Relaxed point defects in AgHg2AlS4 (I-42m)

Each is one defect in a periodic cell, named by the atoms that it adds and removes. Nearby atoms may have rearranged, and its site needn't be the most stable one. Unless it was free, the lattice is the bulk crystal's, which may come from another functional.

One interstitial Cu atom (Ag6Al6CuHg12S24, charge -1), loosely relaxed in r2SCAN:
49
Lattice="2.9183 -8.7549 -5.5279 2.9183 8.7549 -5.5279 8.7549 -2.9183 5.5279" pbc="T T T"
Hg 5.8 -2.941 -8.345
Hg 5.847 2.91 -8.274
Hg 8.745 0.002 -8.219
S 4.543 -1.355 -6.751
S 4.481 4.466 -6.766
S 7.11 -4.481 -6.749
S 10.32 -1.345 -6.723
S 7.16 1.334 -6.723
Al 5.758 -5.848 -5.555
Ag 2.984 -8.67 -5.465
Ag 2.978 -2.897 -5.497
Ag 8.702 -2.928 -5.481
Al 5.834 -0.008 -5.496
Ag 8.77 2.925 -5.503
Al 5.804 5.817 -5.531
Al 11.622 -0.061 -5.367
S 10.478 -4.423 -4.46
S 7.015 -7.216 -4.33
S 4.505 1.333 -4.263
S 7.123 4.476 -4.279
S 4.518 7.171 -4.275
S 4.497 -4.519 -4.25
S 13.002 -1.386 -4.178
S 7.142 -1.336 -4.232
S 10.249 1.285 -4.186
Hg 8.828 -6 -2.752
Hg 2.91 0.001 -2.766
Hg 5.863 -2.957 -2.72
Hg 11.65 -3.006 -2.731
Hg 5.778 2.929 -2.7
Hg 8.691 -0.024 -2.647
S 10.288 4.467 -1.495
S 7.45 -4.367 -1.323
S 4.216 -1.625 -1.273
S 1.549 1.613 -1.336
S 10.072 -1.652 -1.247
S 7.498 1.728 -1.19
S 10.049 -7.428 -0.884
Al 9.007 3.203 -0.235
Al 8.724 -3.009 -0.056
Ag 11.628 -0.063 0.011
Ag 5.711 -0.045 0.091
S 10.146 1.725 1.039
S 7.394 -1.641 1.1
S 10.115 -4.238 1.215
Cu 7.574 1.626 1.17
Hg 8.848 -5.909 2.658
Hg 5.76 -2.792 2.651
Hg 8.598 0.026 2.873

One interstitial Cu atom (Ag6Al6CuHg12S24, atomic moments summing to 0.7 μB), loosely relaxed in r2SCAN:
49
Lattice="2.9183 -8.7549 -5.5279 2.9183 8.7549 -5.5279 8.7549 -2.9183 5.5279" pbc="T T T"
Hg 5.805 -2.927 -8.314
Hg 5.821 2.901 -8.264
Hg 8.703 -0.042 -8.224
S 7.145 -4.473 -6.751
S 4.519 -1.34 -6.76
S 4.477 4.477 -6.755
S 10.328 -1.35 -6.744
S 7.166 1.343 -6.74
Ag 2.974 -8.686 -5.487
Al 5.81 -5.816 -5.53
Ag 2.957 -2.914 -5.509
Ag 8.744 -2.935 -5.476
Al 5.837 0 -5.511
Al 11.646 -0.03 -5.46
Al 5.814 5.826 -5.534
S 10.412 -4.523 -4.356
S 7.077 -7.192 -4.275
S 4.485 -4.521 -4.256
S 7.154 -1.334 -4.254
S 4.504 1.345 -4.283
S 7.131 4.481 -4.285
S 4.495 7.16 -4.285
S 13 -1.355 -4.241
S 10.301 1.313 -4.249
Hg 5.835 -2.937 -2.762
Hg 2.94 -0.024 -2.806
Hg 8.721 -5.91 -2.723
Hg 11.667 -2.961 -2.746
Hg 8.726 -0.02 -2.721
Hg 5.774 2.929 -2.727
S 10.244 4.422 -1.419
S 7.424 -4.278 -1.272
S 4.23 -1.61 -1.264
S 10.094 -1.6 -1.253
S 1.63 1.577 -1.282
S 7.492 1.69 -1.215
S 10.074 -7.426 -1.11
Al 8.949 3.143 -0.187
Ag 5.844 -5.825 0.017
Al 8.765 -2.945 -0.04
Ag 11.619 -0.006 0.034
Ag 5.701 -0.073 0.13
Cu 7.535 1.568 1.144
S 10.103 -4.245 1.218
S 7.424 -1.599 1.177
S 10.038 1.671 1.161
Hg 8.827 -5.896 2.694
Hg 5.758 -2.852 2.68
Hg 8.696 -0.086 2.896

One interstitial Cu atom (Ag12Al12CuHg24S48, charge +1), relaxed in r2SCAN:
97
Lattice="-8.7549 -8.7549 -5.5279 8.7549 -8.7549 -5.5279 5.8366 -5.8366 11.0558" pbc="T T T"
S -1.595 -15.911 -9.821
Hg -0.039 -14.594 -8.281
S 1.316 -16.2 -6.811
S -1.343 -12.982 -6.793
S 4.597 -13.051 -6.731
Al 5.887 -11.604 -5.552
Ag 2.85 -14.69 -5.472
Ag -2.916 -14.579 -5.544
Al -0.002 -11.665 -5.54
Ag -2.916 -8.783 -5.547
Cu 5.496 -14.348 -4.827
S -1.332 -16.172 -4.293
S 1.336 -13.006 -4.304
S -1.323 -10.335 -4.284
S 4.517 -10.268 -4.346
S -4.51 -7.184 -4.316
S 1.327 -7.154 -4.274
S 4.527 -16.257 -4.219
S 7.115 -12.914 -4.197
Hg 2.924 -11.582 -2.906
Hg -2.879 -5.853 -2.892
Hg -0.056 -14.54 -2.799
Hg -2.926 -11.67 -2.798
Hg -5.838 -8.76 -2.795
Hg 0.01 -8.755 -2.757
Hg 5.844 -8.742 -2.775
Hg 2.915 -5.819 -2.767
Hg 2.681 -17.601 -2.616
Hg 8.929 -11.617 -2.578
Hg 5.837 -14.669 -2.2
S 4.247 -19.072 -1.259
S -1.599 -13.238 -1.258
S -4.265 -10.094 -1.29
S 1.597 -10.108 -1.275
S -1.61 -7.421 -1.27
S 4.258 -7.419 -1.269
S 7.558 -16.07 -1.217
S 1.531 -15.857 -1.235
S 4.155 -13.175 -1.222
S 7.409 -10.09 -1.247
S 1.55 -4.282 -1.23
Ag 5.848 -23.31 0.005
Al 2.915 -20.409 -0.008
Ag 5.831 -17.539 0.037
Al 2.887 -14.57 0.036
Al 8.786 -14.645 0.044
Ag -5.821 -11.682 -0.032
Ag 0.032 -11.697 -0.015
Ag 5.817 -11.645 0.025
Al -2.935 -8.77 -0.032
Al 8.746 -8.752 -0.01
Al 2.913 -8.749 -0.038
Al 2.891 -2.938 -0.003
Ag -0.142 -5.766 0.053
S 1.575 -19.082 1.237
S 4.245 -15.917 1.24
S -4.248 -13.25 1.227
S 7.402 -13.289 1.206
S -1.604 -10.131 1.193
S 4.227 -10.068 1.25
S 10.083 -10.111 1.207
S 1.551 -7.395 1.169
S 4.238 -4.258 1.24
S 1.553 -1.598 1.238
S 7.427 -19.124 1.269
S 10.094 -15.952 1.333
S 1.571 -13.247 1.294
Hg 0.089 -8.892 2.595
Hg -2.934 -11.672 2.745
Hg 8.709 -11.699 2.712
Hg 5.839 -8.748 2.749
Hg 2.944 -5.9 2.711
Hg 8.709 -17.554 2.801
Hg 2.885 -17.494 2.758
Hg -0.035 -14.605 2.766
Hg 5.837 -14.603 2.768
Hg 11.695 -14.551 2.766
Hg 2.944 -11.679 2.784
S 10.346 -12.962 4.241
S 7.178 -10.345 4.248
S 1.3 -16.184 4.282
S 7.19 -16.164 4.296
S -1.342 -12.981 4.263
S 4.515 -13.017 4.283
S 1.35 -10.324 4.281
S 4.507 -7.177 4.268
S 1.378 -4.592 4.304
Ag 8.749 -14.506 5.496
Al 0.006 -11.665 5.506
Al 5.848 -11.666 5.512
Ag 8.736 -8.76 5.525
Ag 2.909 -8.715 5.543
Al 5.835 -5.834 5.511
S 4.528 -10.308 6.744
S 7.162 -7.168 6.761
Hg 5.86 -8.75 8.306
S 4.291 -7.374 9.774

One interstitial Cu atom (Ag12Al12CuHg24S48, charge +2, atomic moments summing to 0.8 μB), relaxed in r2SCAN:
97
Lattice="-8.7549 -8.7549 -5.5279 8.7549 -8.7549 -5.5279 5.8366 -5.8366 11.0558" pbc="T T T"
S -1.613 -15.887 -9.824
Hg -0.078 -14.623 -8.219
S 1.332 -16.166 -6.766
S -1.369 -12.966 -6.792
S 4.501 -12.979 -6.809
Ag -2.931 -14.576 -5.555
Al -0.027 -11.649 -5.552
Ag 2.874 -14.543 -5.541
Al -5.84 -11.666 -5.531
Al 5.793 -11.641 -5.52
S 4.559 -16.12 -4.331
S 7.065 -13.051 -4.281
S -4.485 -12.973 -4.288
S 1.316 -12.978 -4.31
S -1.343 -10.315 -4.272
S 4.456 -10.307 -4.293
S -4.602 -7.243 -4.287
S 1.385 -7.046 -4.278
Hg -2.906 -5.852 -3.177
Hg 0.249 -8.83 -2.987
Hg -0.056 -14.585 -2.863
Hg 2.891 -11.641 -2.781
Hg 5.826 -8.752 -2.807
Hg 2.741 -17.553 -2.741
Hg -2.912 -11.664 -2.73
Hg 8.838 -11.695 -2.73
Hg -5.921 -8.855 -2.707
Hg 3.025 -5.728 -2.715
Hg 5.832 -14.651 -2.513
S 4.234 -19.048 -1.314
S 1.574 -15.85 -1.304
S -1.592 -13.284 -1.278
S 4.227 -13.206 -1.256
S 7.428 -10.091 -1.319
S -1.619 -7.446 -1.289
S 4.253 -7.429 -1.272
S 7.48 -16.008 -1.247
S -4.274 -10.11 -1.243
S 1.528 -10.101 -1.239
S 1.566 -4.266 -1.212
Cu -2.976 -5.853 -0.352
Ag 0.007 -17.461 -0.091
Ag 5.803 -23.277 -0.016
Al 2.913 -20.379 -0.034
Ag 5.823 -17.54 0.007
Al 2.918 -14.565 -0.008
Al 8.764 -14.613 -0.009
Ag -0.049 -11.733 0.02
Ag 5.859 -11.626 -0.017
Al -2.917 -8.793 -0.017
Al 2.905 -8.752 -0.04
Al 8.731 -8.761 -0.038
Ag -0.042 -5.841 0.016
S 7.357 -19.174 1.245
S 1.581 -19.03 1.203
S -1.573 -15.928 1.223
S 4.287 -15.887 1.218
S 7.404 -13.266 1.198
S 1.587 -13.241 1.246
S -1.601 -10.114 1.239
S 4.237 -10.08 1.216
S 10.099 -10.106 1.162
S 1.563 -7.423 1.206
S 7.39 -7.435 1.199
S 1.537 -1.583 1.208
S 10.078 -15.932 1.284
Hg 8.449 -17.375 2.566
Hg 2.928 -17.442 2.71
Hg 0.003 -14.577 2.748
Hg -2.958 -11.692 2.731
Hg 8.737 -11.682 2.688
Hg 0.055 -8.843 2.697
Hg 5.811 -8.753 2.744
Hg 2.976 -5.874 2.669
Hg 11.677 -14.575 2.797
Hg 5.808 -14.512 2.786
Hg 2.931 -11.655 2.75
S -1.358 -13.006 4.243
S 10.34 -12.957 4.239
S 7.189 -10.322 4.22
S 1.349 -4.575 4.231
S 1.313 -16.18 4.254
S 7.171 -16.117 4.312
S 4.479 -12.979 4.319
S 1.346 -10.345 4.305
S 4.486 -7.179 4.256
Ag 2.885 -14.61 5.51
Ag 8.771 -14.479 5.538
Al -0.025 -11.687 5.495
Al 5.85 -11.62 5.493
Ag 2.899 -8.719 5.538
Al 5.824 -5.854 5.507
Ag 2.909 -2.997 5.481
S 4.581 -10.243 6.775
S 4.485 -4.53 6.758
Hg 5.912 -8.638 8.389
S 4.234 -7.405 9.837

One interstitial Na atom (Ag6Al6Hg12NaS24, charge +1), relaxed in r2SCAN:
49
Lattice="2.9183 -8.7549 -5.5279 2.9183 8.7549 -5.5279 8.7549 -2.9183 5.5279" pbc="T T T"
Ag 5.921 0.023 -10.923
Hg 5.814 -2.935 -8.311
Hg 8.513 -0.162 -7.741
S 10.506 -1.422 -6.856
S 4.525 -1.308 -6.788
S 7.156 -4.48 -6.747
S 4.544 4.425 -6.74
S 7.08 1.462 -6.64
Ag 8.788 -2.858 -5.617
Al 5.812 5.828 -5.552
Al 5.807 -5.789 -5.486
Al 5.775 0.024 -5.461
S 10.316 -4.509 -4.315
S 4.5 -4.415 -4.264
S 7.148 -1.347 -4.3
S 12.982 -1.339 -4.281
S 10.319 1.316 -4.31
S 6.983 -7.183 -4.162
S 4.472 1.357 -4.208
S 7.213 4.628 -4.218
S 4.584 7.182 -4.196
Hg 8.731 -5.88 -2.854
Hg 2.939 -5.832 -2.893
Hg 11.663 -2.965 -2.779
Hg 8.795 -0.121 -2.807
Hg 5.822 3.039 -2.802
Hg 5.894 -2.91 -2.695
Hg 2.817 0.066 -2.748
S 7.53 1.638 -1.386
S 7.468 -4.276 -1.252
S 10.074 -7.377 -1.245
S 4.237 -1.554 -1.246
S 10.126 -1.603 -1.241
S 1.551 1.627 -1.202
S 10.302 4.098 -1.077
Ag 5.408 0.74 -0.59
Al 8.761 -8.748 -0.023
Ag 11.683 -5.794 -0.026
Al 8.79 -2.938 -0.011
Ag 11.647 -0.005 0.034
Al 8.752 2.881 0.045
Ag 5.853 -5.734 0.082
S 7.434 -1.588 1.197
S 10.095 -4.27 1.269
S 10.061 1.539 1.295
Na 4.804 -1.102 1.467
Hg 8.87 -6.007 2.705
Hg 6.389 -3.291 2.731
Hg 8.694 -0.003 2.813

One interstitial Fe atom (Ag6Al6FeHg12S24, charge +2, atomic moments summing to 3.7 μB), relaxed in r2SCAN:
49
Lattice="2.9183 -8.7549 -5.5279 2.9183 8.7549 -5.5279 8.7549 -2.9183 5.5279" pbc="T T T"
Hg 6.035 -2.854 -8.1
S 4.465 -1.368 -6.751
S 10.263 -1.216 -6.756
S 7.138 1.354 -6.766
S 7.264 -4.536 -6.708
S 4.498 4.518 -6.74
Ag 2.919 -8.683 -5.516
Al 5.856 -5.843 -5.502
Ag 8.753 -2.829 -5.491
Al 5.815 0.009 -5.547
Ag 2.921 2.944 -5.533
Al 5.823 5.848 -5.488
S 7.185 -7.193 -4.29
S 4.523 -4.492 -4.296
S 10.338 -4.423 -4.275
S 7.061 -1.371 -4.269
S 13.042 -1.22 -4.287
S 4.429 1.281 -4.302
S 10.367 1.413 -4.268
S 7.171 4.486 -4.267
S 4.45 7.175 -4.28
Hg 8.75 -0.021 -3.059
Hg 11.954 -2.996 -2.949
Hg 5.645 2.951 -2.927
Hg 5.754 -8.676 -2.813
Hg 8.734 -5.799 -2.841
Hg 2.9 -0.112 -2.779
Hg 2.957 -5.742 -2.729
Hg 5.789 -2.967 -2.681
Hg 11.679 2.951 -2.689
Hg 8.484 5.787 -2.563
S 10.042 -7.358 -1.265
S 7.417 -4.293 -1.259
S 4.241 -1.587 -1.207
S 10.007 -1.539 -1.229
S 1.663 1.548 -1.245
S 7.505 1.58 -1.228
S 10.093 4.347 -1.249
Al 8.74 -8.697 0.002
Ag 11.647 -5.875 0.022
Ag 5.821 -5.842 -0.019
Al 8.74 -2.988 -0.006
Ag 5.836 -0.012 -0.014
Al 8.768 3.026 0.001
Fe 8.75 0.004 0.111
S 10.071 -4.294 1.244
S 7.433 -1.609 1.256
S 10.046 1.631 1.265
Hg 8.735 -0.041 3.051

One interstitial Fe atom (Ag6Al6FeHg12S24, charge +4, atomic moments summing to 3.7 μB), loosely relaxed in r2SCAN:
49
Lattice="2.9183 -8.7549 -5.5279 2.9183 8.7549 -5.5279 8.7549 -2.9183 5.5279" pbc="T T T"
Hg 8.276 -0.02 -8.343
Hg 5.826 -3.01 -8.224
S 10.439 -1.249 -6.973
S 4.536 -1.323 -6.835
S 4.5 4.504 -6.756
S 7.22 -4.553 -6.748
S 7.172 1.419 -6.718
Ag 8.79 -2.869 -5.628
Ag 2.954 2.885 -5.57
Al 5.926 -5.896 -5.489
Ag 14.541 -2.884 -5.451
Al 5.846 -0.01 -5.55
Al 11.682 0.01 -5.477
Ag 8.787 2.901 -5.487
Ag 3.089 -2.731 -5.326
S 7.23 -1.34 -4.354
S 4.529 -4.567 -4.313
S 10.389 -4.384 -4.341
S 13.004 -1.304 -4.252
S 4.444 1.273 -4.329
S 10.319 1.323 -4.291
S 7.096 4.43 -4.346
S 4.435 7.084 -4.348
S 7.284 -7.24 -4.088
Fe 8.744 -8.757 -2.94
Hg 5.801 -2.856 -2.912
Hg 2.899 -5.759 -2.76
Hg 8.743 -5.302 -2.768
Hg 2.909 -0.117 -2.822
Hg 8.717 -0.019 -2.753
Hg 5.719 2.825 -2.824
Hg 11.688 2.839 -2.78
Hg 8.749 5.323 -2.788
Hg 11.676 -2.848 -2.685
S 9.98 -7.5 -1.463
S 4.308 -1.57 -1.281
S 7.429 1.636 -1.319
S 7.295 -4.153 -1.154
S 10.033 -1.551 -1.193
S 10.17 4.218 -1.152
S 1.669 1.454 -1.129
Ag 5.883 0.049 -0.157
Al 2.957 -2.887 -0.061
Al 8.731 2.897 0.011
Al 8.683 -2.836 0.061
S 9.995 -4.256 1.234
S 10.126 1.569 1.199
S 7.322 -1.489 1.447
Hg 9.199 0 2.858

One interstitial Fe atom (Ag6Al6FeHg12S24, atomic moments summing to 2.2 μB), relaxed in r2SCAN:
49
Lattice="2.9183 -8.7549 -5.5279 2.9183 8.7549 -5.5279 8.7549 -2.9183 5.5279" pbc="T T T"
Hg 5.918 -2.807 -8.318
S 7.175 -4.432 -6.775
S 4.504 -1.35 -6.759
S 10.383 -1.167 -6.811
S 7.139 1.352 -6.766
S 4.527 4.491 -6.758
Ag 8.87 -2.88 -5.607
Al 5.828 -5.768 -5.55
Al 5.838 -0.005 -5.522
Ag 2.935 2.889 -5.545
Al 11.561 0.11 -5.391
S 4.494 7.259 -4.361
S 4.45 -4.451 -4.335
S 10.377 -4.461 -4.286
S 7.209 -1.346 -4.322
S 4.479 1.288 -4.273
S 7.055 4.418 -4.288
S 7.111 -7.045 -4.231
S 12.945 -1.253 -4.231
S 10.22 1.398 -4.149
Hg 8.764 5.568 -2.861
Hg 5.774 -8.71 -2.784
Hg 2.951 -5.811 -2.779
Hg 8.771 -5.719 -2.787
Hg 5.838 -2.903 -2.822
Hg 2.902 -0.115 -2.812
Hg 11.716 -2.897 -2.723
Hg 8.667 -0.026 -2.673
Hg 5.742 2.856 -2.707
Hg 11.681 2.879 -2.683
S 9.913 -7.47 -1.279
S 7.381 -4.247 -1.274
S 4.265 -1.602 -1.26
S 10.092 -1.603 -1.246
S 1.696 1.548 -1.247
S 7.388 1.606 -1.194
S 10.133 4.226 -1.177
Ag 11.579 -11.494 -0.071
Ag 11.577 -5.88 -0.105
Ag 5.824 -5.817 -0.012
Al 2.915 -2.897 0.002
Al 8.741 -2.939 -0.036
Al 8.767 2.911 0.028
Ag 5.651 0.116 0.064
S 7.326 -1.543 0.973
S 10.027 -4.297 1.222
S 10.196 1.649 1.23
Hg 9.003 -0.024 2.657
Fe 6.514 -0.674 2.907

One interstitial Fe atom (Ag6Al6FeHg12S24, charge +1, atomic moments summing to 2.9 μB), loosely relaxed in r2SCAN:
49
Lattice="2.9183 -8.7549 -5.5279 2.9183 8.7549 -5.5279 8.7549 -2.9183 5.5279" pbc="T T T"
Hg 5.983 -2.894 -8.112
S 7.241 -4.585 -6.774
S 4.457 -1.334 -6.798
S 10.264 -1.223 -6.75
S 7.126 1.361 -6.785
S 4.498 4.535 -6.782
Al 5.789 0.02 -5.565
Al 5.89 -5.859 -5.485
Ag 2.954 -2.911 -5.463
Ag 8.702 -2.864 -5.542
Ag 14.531 -2.886 -5.449
S 7.219 -7.224 -4.288
S 4.548 -4.508 -4.283
S 10.325 -4.435 -4.337
S 7.038 -1.378 -4.31
S 12.967 -1.257 -4.259
S 4.46 1.343 -4.315
S 10.316 1.422 -4.291
S 7.15 4.517 -4.293
S 4.452 7.166 -4.266
Hg 8.769 -0.097 -3.056
Hg 8.811 -5.858 -2.871
Hg 5.757 -8.685 -2.808
Hg 2.921 -5.764 -2.778
Hg 11.715 -2.917 -2.818
Hg 2.897 -0.008 -2.811
Hg 5.876 2.819 -2.812
Hg 5.773 -2.934 -2.655
Hg 8.515 5.841 -2.639
S 7.437 -4.333 -1.341
S 7.549 1.557 -1.285
S 10.093 4.378 -1.312
S 10.054 -7.33 -1.175
S 4.222 -1.538 -1.227
S 9.986 -1.524 -1.242
S 1.656 1.491 -1.131
Al 8.729 -3.017 -0.072
Al 8.77 3.044 -0.082
Al 8.72 -8.686 0.02
Ag 5.792 -5.797 -0.049
Al 2.895 -2.886 0.009
Ag 5.917 -0.011 -0.017
Ag 11.669 0.049 0.002
Fe 8.81 -0.03 0.583
S 10.083 -4.263 1.227
S 7.388 -1.721 1.184
S 10.113 1.742 1.176
Hg 8.75 -5.801 2.792
Hg 8.774 -0.018 3.158

One interstitial Fe atom (Ag6Al6FeHg12S24, charge +3, atomic moments summing to 4.5 μB), loosely relaxed in r2SCAN:
49
Lattice="2.9183 -8.7549 -5.5279 2.9183 8.7549 -5.5279 8.7549 -2.9183 5.5279" pbc="T T T"
Hg 6.16 -2.811 -8.009
S 4.454 -1.393 -6.789
S 10.248 -1.18 -6.75
S 7.14 1.357 -6.76
S 7.305 -4.58 -6.703
S 4.504 4.529 -6.728
Al 5.799 -0.005 -5.585
Ag 2.922 -8.684 -5.526
Al 5.863 -5.85 -5.484
Ag 8.755 -2.825 -5.516
Ag 8.749 2.897 -5.531
Al 5.828 5.855 -5.47
S 4.38 1.254 -4.364
S 7.208 -7.176 -4.267
S 4.525 -4.484 -4.299
S 10.335 -4.437 -4.286
S 7.001 -1.42 -4.293
S 13.073 -1.191 -4.305
S 7.176 4.475 -4.261
S 4.442 7.181 -4.276
S 10.401 1.443 -4.247
Hg 8.725 -0.036 -3.286
Hg 12.063 -3.055 -3.075
Hg 5.546 2.962 -3.042
Hg 5.74 -8.642 -2.837
Hg 8.706 -5.735 -2.823
Hg 2.952 -0.165 -2.784
Hg 2.968 -5.727 -2.711
Hg 11.704 2.99 -2.654
Hg 5.756 -3.004 -2.634
Hg 8.357 5.707 -2.442
S 10.014 -7.308 -1.252
S 9.96 -1.488 -1.275
S 7.525 1.52 -1.269
S 7.413 -4.261 -1.209
S 4.266 -1.575 -1.162
S 1.718 1.508 -1.234
S 10.075 4.323 -1.218
Ag 11.645 0.037 -0.05
Al 8.744 -8.68 0.006
Ag 11.651 -5.864 0.037
Al 8.754 -2.957 0.016
Ag 5.854 0.013 0.015
Fe 8.746 0.009 0.007
Al 8.746 2.986 0.011
S 10.073 -4.274 1.251
S 7.521 -1.491 1.284
S 9.97 1.515 1.275
Hg 8.731 -0.052 3.272

One interstitial Co atom (Ag6Al6CoHg12S24, charge +3, atomic moments summing to 3.5 μB), loosely relaxed in r2SCAN:
49
Lattice="2.9183 -8.7549 -5.5279 2.9183 8.7549 -5.5279 8.7549 -2.9183 5.5279" pbc="T T T"
Hg 6.123 -2.829 -7.995
S 4.434 -1.393 -6.778
S 7.284 -4.594 -6.693
S 10.243 -1.193 -6.728
S 7.127 1.348 -6.738
S 4.49 4.506 -6.699
Al 5.778 -0.013 -5.566
Ag 2.918 -8.704 -5.492
Al 5.854 -5.869 -5.468
Ag 2.895 -2.949 -5.465
Ag 8.736 -2.838 -5.503
Ag 8.743 2.891 -5.516
Al 5.817 5.838 -5.445
S 7.202 -7.213 -4.268
S 4.515 -4.506 -4.275
S 10.306 -4.464 -4.278
S 6.98 -1.431 -4.275
S 13.051 -1.218 -4.284
S 4.364 1.258 -4.348
S 10.406 1.444 -4.228
S 7.175 4.468 -4.238
S 4.434 7.162 -4.249
Hg 8.71 -0.029 -3.306
Hg 11.986 -3.055 -3.043
Hg 5.565 2.94 -3.009
Hg 5.731 -8.656 -2.808
Hg 8.679 -5.768 -2.81
Hg 2.94 -0.16 -2.76
Hg 2.94 -5.753 -2.702
Hg 5.743 -3.023 -2.611
Hg 11.703 2.997 -2.613
Hg 8.381 5.719 -2.441
S 9.931 -1.486 -1.274
S 7.53 1.489 -1.265
S 10.011 -7.314 -1.228
S 7.413 -4.275 -1.194
S 1.69 1.497 -1.212
S 10.06 4.313 -1.188
S 4.253 -1.586 -1.14
Al 8.74 -8.687 0.025
Al 8.753 -2.955 0.026
Ag 5.885 -0.011 0.013
Co 8.733 -0.014 0.016
Ag 11.594 0.026 -0.036
Al 8.725 2.955 0.022
S 10.064 -4.283 1.271
S 7.526 -1.498 1.297
S 9.944 1.488 1.281
Hg 8.731 -0.039 3.26

One interstitial Co atom (Ag6Al6CoHg12S24, charge +1, atomic moments summing to 2 μB), relaxed in r2SCAN:
49
Lattice="2.9183 -8.7549 -5.5279 2.9183 8.7549 -5.5279 8.7549 -2.9183 5.5279" pbc="T T T"
Hg 5.975 -2.886 -8.135
S 4.508 -1.308 -6.799
S 10.302 -1.202 -6.774
S 7.152 1.393 -6.777
S 7.259 -4.528 -6.732
S 4.463 4.5 -6.74
Al 5.823 0.048 -5.553
Ag 2.934 -8.736 -5.494
Al 5.9 -5.831 -5.478
Ag 2.988 -2.877 -5.492
Ag 8.722 -2.785 -5.528
Al 5.821 5.835 -5.527
S 10.342 -4.397 -4.371
S 4.457 1.394 -4.352
S 7.224 -7.181 -4.26
S 4.539 -4.502 -4.277
S 7.092 -1.301 -4.265
S 13.032 -1.278 -4.3
S 10.35 1.404 -4.273
S 7.167 4.483 -4.296
S 4.492 7.158 -4.267
Hg 8.883 -5.831 -2.874
Hg 2.993 -0.049 -2.867
Hg 8.761 0.013 -2.904
Hg 5.752 -8.669 -2.798
Hg 2.892 -5.76 -2.762
Hg 11.724 -2.902 -2.824
Hg 5.798 2.86 -2.792
Hg 5.86 -2.956 -2.712
Hg 8.499 5.835 -2.661
S 7.485 -4.306 -1.317
S 4.234 -1.603 -1.264
S 10.091 -1.593 -1.331
S 10.128 4.404 -1.35
S 10.084 -7.325 -1.177
S 1.738 1.493 -1.176
S 7.539 1.59 -1.208
Al 8.787 -2.954 -0.083
Al 8.819 3.097 -0.083
Al 8.757 -8.693 0.029
Ag 5.865 -5.801 -0.048
Ag 11.464 0.068 0.008
Ag 5.785 -0.095 0.069
Co 8.513 0.219 0.659
S 10.099 -4.244 1.224
S 7.452 -1.658 1.207
S 10.061 1.765 1.231
Hg 8.8 -5.809 2.775
Hg 8.796 -0.078 3.214

One interstitial Co atom (Ag6Al6CoHg12S24, charge -1), loosely relaxed in r2SCAN:
49
Lattice="2.9183 -8.7549 -5.5279 2.9183 8.7549 -5.5279 8.7549 -2.9183 5.5279" pbc="T T T"
Hg 5.624 -3.084 -8.207
Hg 8.629 -0.067 -8.249
S 4.475 -1.289 -6.767
S 10.37 -1.294 -6.774
S 4.494 4.506 -6.801
S 7.118 -4.533 -6.73
S 7.166 1.388 -6.689
Ag 8.638 -2.784 -5.533
Al 5.801 0.04 -5.503
Al 5.774 5.813 -5.473
Ag 14.462 -2.972 -5.386
Al 5.826 -5.787 -5.346
S 10.274 -4.433 -4.433
S 4.466 1.396 -4.26
S 10.294 1.391 -4.326
S 4.458 -4.376 -4.235
S 6.98 -1.373 -4.209
S 12.934 -1.322 -4.184
S 7.132 4.516 -4.21
S 4.41 7.076 -4.186
S 7.041 -6.946 -3.885
Hg 9.663 -6.793 -3.321
Hg 8.753 -0.088 -2.997
Hg 2.962 -5.858 -2.814
Hg 11.56 -3.012 -2.796
Hg 2.976 -0.024 -2.78
Hg 11.673 2.883 -2.779
Hg 5.871 2.826 -2.608
Hg 5.894 -3.179 -2.42
S 10.104 4.502 -1.513
S 7.75 -4.46 -1.445
S 10.094 -1.537 -1.314
S 4.203 -1.637 -1.225
S 7.625 1.535 -1.215
S 10.305 -7.49 -0.99
S 1.771 1.349 -0.887
Al 8.713 -2.918 -0.17
Al 8.802 3.226 -0.226
Ag 5.894 -5.57 -0.104
Al 8.777 -8.702 0.027
Ag 11.646 0.014 -0.032
Ag 11.579 -5.62 0.109
Ag 5.327 0.28 0.094
S 7.192 -1.458 0.642
Co 8.309 0.442 0.801
S 10.069 1.8 0.94
S 9.967 -4.073 1.325
Hg 5.904 -2.56 2.505
Hg 9.198 -0.451 2.876

One interstitial Co atom (Ag6Al6CoHg12S24, atomic moments summing to 1.2 μB), loosely relaxed in r2SCAN:
49
Lattice="2.9183 -8.7549 -5.5279 2.9183 8.7549 -5.5279 8.7549 -2.9183 5.5279" pbc="T T T"
Ag 5.81 0.007 -10.949
Hg 5.689 -3.056 -8.26
Hg 8.593 -0.038 -8.24
S 4.522 -1.294 -6.785
S 10.326 -1.26 -6.761
S 4.487 4.503 -6.804
S 7.158 -4.487 -6.739
S 7.17 1.41 -6.71
Ag 8.656 -2.782 -5.512
Al 5.832 0.043 -5.514
Al 11.658 0.041 -5.467
Al 5.786 5.817 -5.509
Al 5.85 -5.785 -5.435
Ag 2.92 -2.734 -5.436
S 10.352 -4.378 -4.43
S 4.483 -4.427 -4.273
S 4.498 1.391 -4.275
S 10.282 1.393 -4.301
S 7.129 4.477 -4.268
S 7.037 -1.333 -4.208
S 12.971 -1.316 -4.228
S 4.433 7.091 -4.227
S 7.058 -7.111 -4.109
Hg 9.453 -6.526 -3.291
Hg 8.768 -0.062 -2.911
Hg 2.943 -5.832 -2.801
Hg 11.639 -2.953 -2.757
Hg 2.982 -0.035 -2.84
Hg 5.927 -3.137 -2.562
Hg 5.831 2.862 -2.643
S 7.693 -4.441 -1.452
S 10.169 4.469 -1.436
S 4.206 -1.668 -1.292
S 10.097 -1.553 -1.288
S 7.579 1.604 -1.217
S 1.731 1.459 -1.089
S 10.173 -7.383 -1.005
Al 8.731 -2.958 -0.167
Al 8.857 3.187 -0.178
Ag 5.913 -5.631 -0.117
Ag 11.677 0.004 -0.038
Ag 5.476 -0.043 0.136
Co 8.133 0.454 0.799
S 7.35 -1.575 1.01
S 10.036 1.695 1.024
S 10.015 -4.142 1.271
Hg 8.767 -5.862 2.727
Hg 5.709 -2.782 2.68
Hg 8.882 -0.193 3.121
